Relaxed structures: amorphous Al0.9In0.1O1.5 on 4H-SiC

The learned potential PET-MAD made the insulator by melting and quenching. DFT then relaxed each cell, the stacks only partly.

A periodic stack with two interfaces, and hydrogen caps where the channel is cut (Al41C120H24In5O81Si120), relaxed in r2SCAN:
391
Lattice="9.2284 5.328 0 -9.2284 5.328 0 0 0 44.3995" pbc="T T T"
Si -0.015 0.048 0.046
Si 1.528 2.699 0.03
Si 4.543 2.727 0.012
Si -0.026 5.364 0.026
Si 1.55 8.031 0.016
Si -1.509 2.73 0.068
C -4.608 4.473 0.534
C -3.045 1.824 0.64
C 3.054 1.8 0.643
C -7.693 4.477 0.595
C 1.519 4.473 0.63
C 4.607 4.508 0.571
C -3.102 7.163 0.577
C -0.017 7.151 0.596
C 3.094 7.154 0.606
C 0.006 1.808 0.656
C -1.548 4.496 0.656
C 7.69 4.494 0.652
Si -3.072 1.782 2.511
Si 0 1.778 2.533
Si 3.072 1.776 2.518
Si -7.688 4.444 2.506
Si -4.613 4.444 2.47
Si -1.541 4.45 2.53
Si 1.535 4.445 2.514
Si 7.689 4.449 2.522
Si 4.613 4.456 2.488
Si -3.082 7.113 2.493
Si -0.004 7.111 2.505
Si 3.084 7.112 2.495
C -1.538 0.888 3.142
C 1.538 0.888 3.142
C -6.152 3.552 3.142
C -3.076 3.552 3.142
C 0 3.552 3.142
C 3.076 3.552 3.142
C 6.152 3.552 3.142
C -4.614 6.216 3.142
C -1.538 6.216 3.142
C 1.538 6.216 3.142
C 4.614 6.216 3.142
C 0 8.88 3.142
Si -1.538 0.888 5.036
Si 1.538 0.888 5.036
Si -6.152 3.552 5.036
Si -3.076 3.552 5.036
Si 0 3.552 5.036
Si 3.076 3.552 5.036
Si 6.152 3.552 5.036
Si -4.614 6.216 5.036
Si -1.538 6.216 5.036
Si 1.538 6.216 5.036
Si 4.614 6.216 5.036
Si 0 8.88 5.036
C -3.076 1.776 5.666
C 0 1.776 5.666
C 3.076 1.776 5.666
C -7.69 4.44 5.666
C -4.614 4.44 5.666
C -1.538 4.44 5.666
C 1.538 4.44 5.666
C 4.614 4.44 5.666
C 7.69 4.44 5.666
C -3.076 7.104 5.666
C 0 7.104 5.666
C 3.076 7.104 5.666
Si -3.076 1.776 7.554
Si 0 1.776 7.554
Si 3.076 1.776 7.554
Si -7.69 4.44 7.554
Si -4.614 4.44 7.554
Si -1.538 4.44 7.554
Si 1.538 4.44 7.554
Si 4.614 4.44 7.554
Si 7.69 4.44 7.554
Si -3.076 7.104 7.554
Si 0 7.104 7.554
Si 3.076 7.104 7.554
C 0 0 8.178
C -4.614 2.664 8.178
C -1.538 2.664 8.178
C 1.538 2.664 8.178
C 4.614 2.664 8.178
C -6.152 5.328 8.178
C -3.076 5.328 8.178
C 0 5.328 8.178
C 3.076 5.328 8.178
C 6.152 5.328 8.178
C -1.538 7.992 8.178
C 1.538 7.992 8.178
Si 0 0 10.071
Si -4.614 2.664 10.071
Si -1.538 2.664 10.071
Si 1.538 2.664 10.071
Si 4.614 2.664 10.071
Si -6.152 5.328 10.071
Si -3.076 5.328 10.071
Si 0 5.328 10.071
Si 3.076 5.328 10.071
Si 6.152 5.328 10.071
Si -1.538 7.992 10.071
Si 1.538 7.992 10.071
C -3.076 1.776 10.702
C 0 1.776 10.702
C 3.076 1.776 10.702
C -7.69 4.44 10.702
C -4.614 4.44 10.702
C -1.538 4.44 10.702
C 1.538 4.44 10.702
C 4.614 4.44 10.702
C 7.69 4.44 10.702
C -3.076 7.104 10.702
C 0 7.104 10.702
C 3.076 7.104 10.702
H -3.076 1.776 11.772
H 0 1.776 11.772
H 3.076 1.776 11.772
H -7.69 4.44 11.772
H -4.614 4.44 11.772
H -1.538 4.44 11.772
H 1.538 4.44 11.772
H 4.614 4.44 11.772
H 7.69 4.44 11.772
H -3.076 7.104 11.772
H 0 7.104 11.772
H 3.076 7.104 11.772
H -3.076 1.776 15.632
H 0 1.776 15.632
H 3.076 1.776 15.632
H -7.69 4.44 15.632
H -4.614 4.44 15.632
H -1.538 4.44 15.632
H 1.538 4.44 15.632
H 4.614 4.44 15.632
H 7.69 4.44 15.632
H -3.076 7.104 15.632
H 0 7.104 15.632
H 3.076 7.104 15.632
C -3.076 1.776 16.702
C 0 1.776 16.702
C 3.076 1.776 16.702
C -7.69 4.44 16.702
C -4.614 4.44 16.702
C -1.538 4.44 16.702
C 1.538 4.44 16.702
C 4.614 4.44 16.702
C 7.69 4.44 16.702
C -3.076 7.104 16.702
C 0 7.104 16.702
C 3.076 7.104 16.702
Si 0 0 17.333
Si -4.614 2.664 17.333
Si -1.538 2.664 17.333
Si 1.538 2.664 17.333
Si 4.614 2.664 17.333
Si -6.152 5.328 17.333
Si -3.076 5.328 17.333
Si 0 5.328 17.333
Si 3.076 5.328 17.333
Si 6.152 5.328 17.333
Si -1.538 7.992 17.333
Si 1.538 7.992 17.333
C 0 0 19.227
C -4.614 2.664 19.227
C -1.538 2.664 19.227
C 1.538 2.664 19.227
C 4.614 2.664 19.227
C -6.152 5.328 19.227
C -3.076 5.328 19.227
C 0 5.328 19.227
C 3.076 5.328 19.227
C 6.152 5.328 19.227
C -1.538 7.992 19.227
C 1.538 7.992 19.227
Si -3.076 1.776 19.85
Si 0 1.776 19.85
Si 3.076 1.776 19.85
Si -7.69 4.44 19.85
Si -4.614 4.44 19.85
Si -1.538 4.44 19.85
Si 1.538 4.44 19.85
Si 4.614 4.44 19.85
Si 7.69 4.44 19.85
Si -3.076 7.104 19.85
Si 0 7.104 19.85
Si 3.076 7.104 19.85
C -3.076 1.776 21.738
C 0 1.776 21.738
C 3.076 1.776 21.738
C -7.69 4.44 21.738
C -4.614 4.44 21.738
C -1.538 4.44 21.738
C 1.538 4.44 21.738
C 4.614 4.44 21.738
C 7.69 4.44 21.738
C -3.076 7.104 21.738
C 0 7.104 21.738
C 3.076 7.104 21.738
Si -1.538 0.888 22.368
Si 1.538 0.888 22.368
Si -6.152 3.552 22.368
Si -3.076 3.552 22.368
Si 0 3.552 22.368
Si 3.076 3.552 22.368
Si 6.152 3.552 22.368
Si -4.614 6.216 22.368
Si -1.538 6.216 22.368
Si 1.538 6.216 22.368
Si 4.614 6.216 22.368
Si 0 8.88 22.368
C -1.538 0.888 24.262
C 1.538 0.888 24.262
C -6.152 3.552 24.262
C -3.076 3.552 24.262
C 0 3.552 24.262
C 3.076 3.552 24.262
C 6.152 3.552 24.262
C -4.614 6.216 24.262
C -1.538 6.216 24.262
C 1.538 6.216 24.262
C 4.614 6.216 24.262
C 0 8.88 24.262
Si -0.002 1.77 24.891
Si -4.604 4.433 24.91
Si -1.542 4.432 24.892
Si 1.538 4.431 24.898
Si 4.607 4.436 24.884
Si -6.149 7.097 24.864
Si -3.073 7.091 24.896
Si -0.003 7.092 24.916
Si 3.076 7.089 24.914
Si 6.152 7.098 24.873
Si -1.536 9.762 24.885
Si 1.533 9.76 24.915
C -6.135 7.059 26.721
C 6.152 7.058 26.744
C -0.006 1.737 26.787
C -4.585 4.395 26.828
C -1.544 4.386 26.781
C 1.531 4.375 26.796
C 4.596 4.401 26.774
C -0.013 7.045 26.828
C 3.077 7.041 26.824
C -3.065 7.06 26.799
C -1.544 9.736 26.766
C 1.529 9.728 26.828
Si 6.135 5.29 27.341
Si -4.614 7.945 27.344
Si -1.558 2.607 27.382
Si 1.563 2.568 27.376
Si -0.011 5.239 27.427
Si -6.137 5.294 27.382
Si 4.625 7.925 27.412
Si -1.54 7.976 27.421
Si -0.028 10.621 27.426
Si 3.045 5.247 27.457
Si -3.025 5.293 27.467
Si 1.535 7.926 27.462
O 1.664 2.325 29.009
O 6.011 5.334 28.996
O -6.019 5.415 28.997
O 1.551 7.813 29.046
O -4.623 7.964 29.005
O -1.67 2.555 29.054
O -0.033 4.939 29.057
O 2.978 4.972 29.125
O 8.989 5.373 29.071
O 4.772 7.854 29.056
O -1.665 8.105 29.056
O -2.781 5.354 29.158
Al 4.585 4.291 30.097
Al 6.036 6.836 30.119
Al -6.156 6.915 30.13
Al -1.4 4.045 30.211
Al 1.401 4.505 30.232
Al -3.037 7.064 30.202
Al 0.194 1.478 30.264
Al -1.331 9.521 30.301
In -4.865 4.175 30.416
O 0.185 3.216 30.779
Al 1.361 7.782 30.762
O -4.603 6.226 30.924
O -3.153 8.828 30.871
O 3.211 3.323 31.044
O -3.091 3.014 31.11
O 4.876 5.807 31.125
O 7.797 6.009 31.136
O -7.576 6.162 31.102
O 0.974 6.056 31.207
O 0.129 9.002 31.267
O 2.639 8.889 31.365
O -1.776 6.966 31.473
O -1.546 4.609 31.954
Al -7.729 4.763 32.231
Al -0.509 5.959 32.461
Al 3.535 2.959 32.81
Al -2.385 3.255 32.772
Al 5.222 5.379 32.796
Al -2.473 7.96 32.809
O 6.703 4.409 33.149
Al 7.801 5.921 33.076
O -4.173 7.443 33.305
O 2.127 2.27 33.442
O -0.904 2.36 33.407
O 3.711 4.673 33.388
O 0.687 4.795 33.498
O 6.068 6.775 33.474
O 2.187 7.189 33.461
O 0.172 10.541 33.458
O -6.574 4.643 33.813
O -1.183 7.086 33.796
Al 0.663 3.05 33.885
Al 2.223 5.558 33.914
O -3.553 3.798 33.984
In -4.702 5.551 34.193
Al 2.403 8.41 34.632
Al -3.674 2.218 35.083
Al 0.185 10.226 35.197
O 0.819 8.612 35.528
O 7.742 5.307 35.629
O 1.094 3.108 35.693
O 2.249 5.586 35.722
O 3.812 7.966 35.651
O -5.519 6.816 35.822
O -3.208 5.548 35.898
O 5.109 5.883 35.92
In -0.865 7.313 35.862
O -0.585 5.23 36.107
O -2.794 8.289 36.103
O -2.232 2.608 36.172
O 0.734 0.682 36.436
Al 2.089 1.805 36.445
Al -2.072 4.345 36.493
Al 0.995 4.639 36.548
Al -3.922 7.002 36.537
Al 6.243 4.67 36.58
Al 3.561 6.427 36.608
Al -1.07 1.22 37.014
O 7 5.511 37.985
O 2.505 2.174 38.123
O 4.851 4.045 38.189
O 3.056 6.457 38.213
O -0.897 7.183 38.195
O -0.442 2.257 38.348
O -2.109 4.451 38.282
O 1.149 4.466 38.267
O -3.817 6.781 38.272
Al -2.253 6.139 38.774
Al 4.073 2.604 38.934
Al 1.159 2.842 39.236
Al 5.872 5.029 39.316
Al 2.29 5.385 39.298
Al -1.573 3.128 39.422
Al -0.236 7.441 39.842
O 2.627 3.785 40.183
O 5.129 6.279 40.214
O 1.217 6.453 40.345
O 6.565 3.834 40.459
O -1.64 6.271 40.469
O -5.02 7.123 40.496
O 1.406 1.455 40.644
O -0.197 3.536 40.566
O -0.02 9.049 40.572
O -2.7 3.453 40.737
O -1.461 1.1 40.905
Al 2.878 2.429 41.542
In -7.678 4.635 41.509
Al 5.969 7.119 41.477
Al 7.669 4.68 41.627
In -3.233 7.387 41.577
Al -0.065 1.99 41.698
Al -1.531 4.517 41.734
Al 1.436 6.289 42.079
O -4.352 2.522 42.717
O -0.046 5.428 42.728
O -6.25 5.461 42.693
O -2.799 5.465 42.725
O 6.37 5.514 42.744
O 1.513 7.967 42.744
O -1.671 8.341 42.746
O -0.061 0.13 42.756
O 1.48 2.628 42.773
O 4.322 2.72 42.782
O -1.263 2.927 42.838
O 2.786 5.45 42.757
Si -4.56 2.671 44.3
Si -6.157 5.37 44.338
Si -3.059 5.382 44.363
Si 3.044 5.386 44.361
Si 6.177 5.403 44.365
Si -1.563 8.087 44.377

A periodic stack with two interfaces, and hydrogen caps where the channel is cut (Al41C120H24In5O81Si120), relaxed in r2SCAN:
391
Lattice="9.2284 5.328 0 -9.2284 5.328 0 0 0 44.9758" pbc="T T T"
Si 0.035 5.327 0.014
Si 3.103 5.319 0.023
Si 4.677 7.944 0.038
Si 6.139 5.324 0.064
Si -1.521 8 0.081
C 0.024 1.745 0.518
C -6.143 7.06 0.527
C -4.571 4.419 0.582
C -1.505 4.405 0.63
C 1.554 4.425 0.646
C 4.628 4.397 0.645
C 1.531 9.756 0.581
C -3.054 7.084 0.66
C 0.022 7.099 0.654
C 3.113 7.088 0.66
C 6.186 7.081 0.671
C -1.543 9.76 0.655
Si -3.07 1.779 2.527
Si 0.008 1.773 2.453
Si -7.694 4.449 2.475
Si -4.606 4.444 2.484
Si -1.533 4.435 2.499
Si 1.538 4.44 2.508
Si 4.616 4.433 2.513
Si 7.692 4.444 2.522
Si -6.154 7.097 2.456
Si -3.075 7.104 2.517
Si 0.006 7.108 2.52
Si 3.082 7.105 2.518
C -1.538 0.888 3.142
C 1.538 0.888 3.142
C -6.152 3.552 3.142
C -3.076 3.552 3.142
C 0 3.552 3.142
C 3.076 3.552 3.142
C 6.152 3.552 3.142
C -4.614 6.216 3.142
C -1.538 6.216 3.142
C 1.538 6.216 3.142
C 4.614 6.216 3.142
C 0 8.88 3.142
Si -1.538 0.888 5.036
Si 1.538 0.888 5.036
Si -6.152 3.552 5.036
Si -3.076 3.552 5.036
Si 0 3.552 5.036
Si 3.076 3.552 5.036
Si 6.152 3.552 5.036
Si -4.614 6.216 5.036
Si -1.538 6.216 5.036
Si 1.538 6.216 5.036
Si 4.614 6.216 5.036
Si 0 8.88 5.036
C -3.076 1.776 5.666
C 0 1.776 5.666
C 3.076 1.776 5.666
C -7.69 4.44 5.666
C -4.614 4.44 5.666
C -1.538 4.44 5.666
C 1.538 4.44 5.666
C 4.614 4.44 5.666
C 7.69 4.44 5.666
C -3.076 7.104 5.666
C 0 7.104 5.666
C 3.076 7.104 5.666
Si -3.076 1.776 7.554
Si 0 1.776 7.554
Si 3.076 1.776 7.554
Si -7.69 4.44 7.554
Si -4.614 4.44 7.554
Si -1.538 4.44 7.554
Si 1.538 4.44 7.554
Si 4.614 4.44 7.554
Si 7.69 4.44 7.554
Si -3.076 7.104 7.554
Si 0 7.104 7.554
Si 3.076 7.104 7.554
C 0 0 8.178
C -4.614 2.664 8.178
C -1.538 2.664 8.178
C 1.538 2.664 8.178
C 4.614 2.664 8.178
C -6.152 5.328 8.178
C -3.076 5.328 8.178
C 0 5.328 8.178
C 3.076 5.328 8.178
C 6.152 5.328 8.178
C -1.538 7.992 8.178
C 1.538 7.992 8.178
Si 0 0 10.071
Si -4.614 2.664 10.071
Si -1.538 2.664 10.071
Si 1.538 2.664 10.071
Si 4.614 2.664 10.071
Si -6.152 5.328 10.071
Si -3.076 5.328 10.071
Si 0 5.328 10.071
Si 3.076 5.328 10.071
Si 6.152 5.328 10.071
Si -1.538 7.992 10.071
Si 1.538 7.992 10.071
C -3.076 1.776 10.702
C 0 1.776 10.702
C 3.076 1.776 10.702
C -7.69 4.44 10.702
C -4.614 4.44 10.702
C -1.538 4.44 10.702
C 1.538 4.44 10.702
C 4.614 4.44 10.702
C 7.69 4.44 10.702
C -3.076 7.104 10.702
C 0 7.104 10.702
C 3.076 7.104 10.702
H -3.076 1.776 11.772
H 0 1.776 11.772
H 3.076 1.776 11.772
H -7.69 4.44 11.772
H -4.614 4.44 11.772
H -1.538 4.44 11.772
H 1.538 4.44 11.772
H 4.614 4.44 11.772
H 7.69 4.44 11.772
H -3.076 7.104 11.772
H 0 7.104 11.772
H 3.076 7.104 11.772
H -3.076 1.776 15.632
H 0 1.776 15.632
H 3.076 1.776 15.632
H -7.69 4.44 15.632
H -4.614 4.44 15.632
H -1.538 4.44 15.632
H 1.538 4.44 15.632
H 4.614 4.44 15.632
H 7.69 4.44 15.632
H -3.076 7.104 15.632
H 0 7.104 15.632
H 3.076 7.104 15.632
C -3.076 1.776 16.702
C 0 1.776 16.702
C 3.076 1.776 16.702
C -7.69 4.44 16.702
C -4.614 4.44 16.702
C -1.538 4.44 16.702
C 1.538 4.44 16.702
C 4.614 4.44 16.702
C 7.69 4.44 16.702
C -3.076 7.104 16.702
C 0 7.104 16.702
C 3.076 7.104 16.702
Si 0 0 17.333
Si -4.614 2.664 17.333
Si -1.538 2.664 17.333
Si 1.538 2.664 17.333
Si 4.614 2.664 17.333
Si -6.152 5.328 17.333
Si -3.076 5.328 17.333
Si 0 5.328 17.333
Si 3.076 5.328 17.333
Si 6.152 5.328 17.333
Si -1.538 7.992 17.333
Si 1.538 7.992 17.333
C 0 0 19.227
C -4.614 2.664 19.227
C -1.538 2.664 19.227
C 1.538 2.664 19.227
C 4.614 2.664 19.227
C -6.152 5.328 19.227
C -3.076 5.328 19.227
C 0 5.328 19.227
C 3.076 5.328 19.227
C 6.152 5.328 19.227
C -1.538 7.992 19.227
C 1.538 7.992 19.227
Si -3.076 1.776 19.85
Si 0 1.776 19.85
Si 3.076 1.776 19.85
Si -7.69 4.44 19.85
Si -4.614 4.44 19.85
Si -1.538 4.44 19.85
Si 1.538 4.44 19.85
Si 4.614 4.44 19.85
Si 7.69 4.44 19.85
Si -3.076 7.104 19.85
Si 0 7.104 19.85
Si 3.076 7.104 19.85
C -3.076 1.776 21.738
C 0 1.776 21.738
C 3.076 1.776 21.738
C -7.69 4.44 21.738
C -4.614 4.44 21.738
C -1.538 4.44 21.738
C 1.538 4.44 21.738
C 4.614 4.44 21.738
C 7.69 4.44 21.738
C -3.076 7.104 21.738
C 0 7.104 21.738
C 3.076 7.104 21.738
Si -1.538 0.888 22.369
Si 1.538 0.888 22.369
Si -6.152 3.552 22.369
Si -3.076 3.552 22.369
Si 0 3.552 22.369
Si 3.076 3.552 22.369
Si 6.152 3.552 22.369
Si -4.614 6.216 22.369
Si -1.538 6.216 22.369
Si 1.538 6.216 22.369
Si 4.614 6.216 22.369
Si 0 8.88 22.369
C -1.538 0.888 24.262
C 1.538 0.888 24.262
C -6.152 3.552 24.262
C -3.076 3.552 24.262
C 0 3.552 24.262
C 3.076 3.552 24.262
C 6.152 3.552 24.262
C -4.614 6.216 24.262
C -1.538 6.216 24.262
C 1.538 6.216 24.262
C 4.614 6.216 24.262
C 0 8.88 24.262
Si -3.076 1.782 24.905
Si -0.003 1.78 24.922
Si 3.078 1.779 24.912
Si -7.697 4.448 24.892
Si -1.535 4.448 24.916
Si 1.537 4.445 24.89
Si 4.609 4.45 24.901
Si -4.611 4.45 24.882
Si -3.079 7.104 24.93
Si -0.011 7.108 24.903
Si 3.07 7.11 24.86
Si 7.679 4.449 24.952
C 1.529 4.45 26.749
C -4.614 4.459 26.737
C 3.043 7.127 26.704
C -3.095 1.803 26.79
C -0.016 1.782 26.813
C 3.075 1.775 26.798
C -1.53 4.454 26.801
C 4.578 4.468 26.766
C -3.099 7.098 26.829
C -0.039 7.114 26.785
C 1.507 9.78 26.756
C 7.641 4.463 26.887
Si -4.659 2.704 27.313
Si 1.496 8.01 27.333
Si 1.541 2.692 27.434
Si 4.597 2.713 27.446
Si -6.159 5.327 27.405
Si 0.013 5.347 27.438
Si 3.033 5.373 27.374
Si -0.003 0.021 27.495
Si -1.549 2.688 27.45
Si -3.088 5.321 27.478
Si 6.065 5.388 27.505
Si -1.576 8 27.514
O 1.639 2.736 29.018
O 4.638 2.869 29.029
O -6.141 5.076 28.988
O 2.976 5.606 29.01
O 1.548 7.953 28.993
O 4.385 8.026 28.966
O -1.594 2.741 29.083
O -3.081 5.114 29.084
O -9.127 5.32 29.091
O 0.211 5.373 29.057
O 5.729 5.56 29.101
O -1.576 7.91 29.109
Al 2.866 8.887 29.842
Al 4.368 6.455 29.919
Al -2.593 3.795 30.109
Al 1.36 6.351 30.068
Al 4.626 3.704 30.521
In 0.535 3.391 30.557
Al -8.713 5.245 30.762
Al -1.488 7.897 30.828
O 2.995 7.334 30.945
O 0.105 7.135 31.211
O -3.793 3.126 31.277
O -1.274 4.099 31.302
O -7.079 4.531 31.279
O 4.38 5.298 31.306
O 1.029 1.487 31.413
O 1.642 5.038 31.352
O -3.058 8.772 31.405
O -0.716 9.53 31.489
O 3.786 2.539 31.551
Al -6.52 6.505 31.971
O -2.364 6.556 32.025
Al 7.027 4.806 32.23
O 7.202 6.485 32.238
Al 2.937 5.754 32.319
Al -3.992 7.155 32.441
O -4.979 5.616 32.466
Al -3.043 2.4 32.71
In -5.598 3.602 32.653
Al -1.637 5.089 32.685
Al 0.379 7.231 32.919
O 2.077 7.092 33.357
O -2.562 3.879 33.649
O 4.718 7.252 33.642
O 2.494 1.744 33.74
O -0.425 5.881 33.733
O 3.313 4.854 33.865
O 7.063 4.382 33.962
O -4.197 8 34.026
O 0.174 8.494 34.15
Al 3.315 3.147 34.419
O -6.6 4.165 34.417
O 0.228 3.506 34.648
Al -0.642 9.898 34.797
O 0.452 0.597 34.87
Al -6.998 5.782 34.887
Al 4.026 6.151 34.902
Al 1.73 8.111 35.006
Al 5.941 3.646 35.175
Al -0.168 5.034 35.269
Al -2.722 3.674 35.416
Al -0.086 2.131 35.592
O -1.877 2.132 35.787
O 5.342 5.308 35.788
O 2.778 6.937 35.912
O -1.824 5.101 35.99
O 3.383 3.153 36.128
O -4.276 3.626 36.073
O -2.373 7.933 36.281
O 7.944 4.875 36.447
O -6.318 5.866 36.472
Al 6.666 6.112 36.723
O 0.683 8.216 36.673
O 0.669 5.364 36.794
O 0.731 2.42 37.12
Al -5.05 4.777 37.053
Al -2.317 6.363 37.156
Al 1.607 6.788 37.28
Al -1.043 8.679 37.413
Al 2.565 2.316 37.451
O -3.842 5.92 37.826
Al 0.494 3.977 38.024
O 6.299 6.572 38.34
O -1.22 7.069 38.35
O 2.179 3.937 38.524
O -5.28 4.145 38.722
O 2.31 6.85 38.846
O -0.989 4.104 38.854
O -6.237 6.853 38.926
O -1.718 9.389 38.949
Al -4.958 5.846 39.302
In 4.435 7.55 39.419
Al 6.442 5.32 39.633
O 4.633 5.405 39.795
Al 3.09 4.549 39.863
Al -1.359 7.836 40.029
In -2.255 4.511 40.358
Al 1.644 7.096 40.526
O 0.281 8.196 40.588
O -4.099 6.176 40.744
O -3.313 2.858 40.901
O 1.878 5.344 40.98
O -1.366 6.23 40.983
O 3.071 8.02 41.037
O 3.492 3.373 41.162
In -8.165 5.385 41.165
O 7.135 5.806 41.206
O -2.686 8.568 41.197
Al -4.281 7.747 41.607
Al -2.892 1.763 42.314
Al 2.347 4.197 42.324
Al 7.366 4.397 42.425
Al -1.373 6.328 42.71
Al 3.229 8.571 42.656
O -6.075 4.934 43.248
O -0.295 10.397 43.231
O -1.705 2.589 43.299
O 1.586 2.904 43.252
O -2.782 5.483 43.339
O 4.73 7.83 43.344
O -4.459 7.894 43.328
O 3.139 5.272 43.407
O 6.188 5.399 43.393
O -0.009 5.465 43.377
O 1.75 7.943 43.367
O -1.498 8.023 43.389
Si -1.53 2.653 44.901
Si 1.556 2.694 44.859
Si -6.131 5.265 44.857
Si -3.015 5.332 44.936
Si -4.575 7.958 44.918
Si -0.03 10.607 44.85
Si 1.568 7.967 44.965
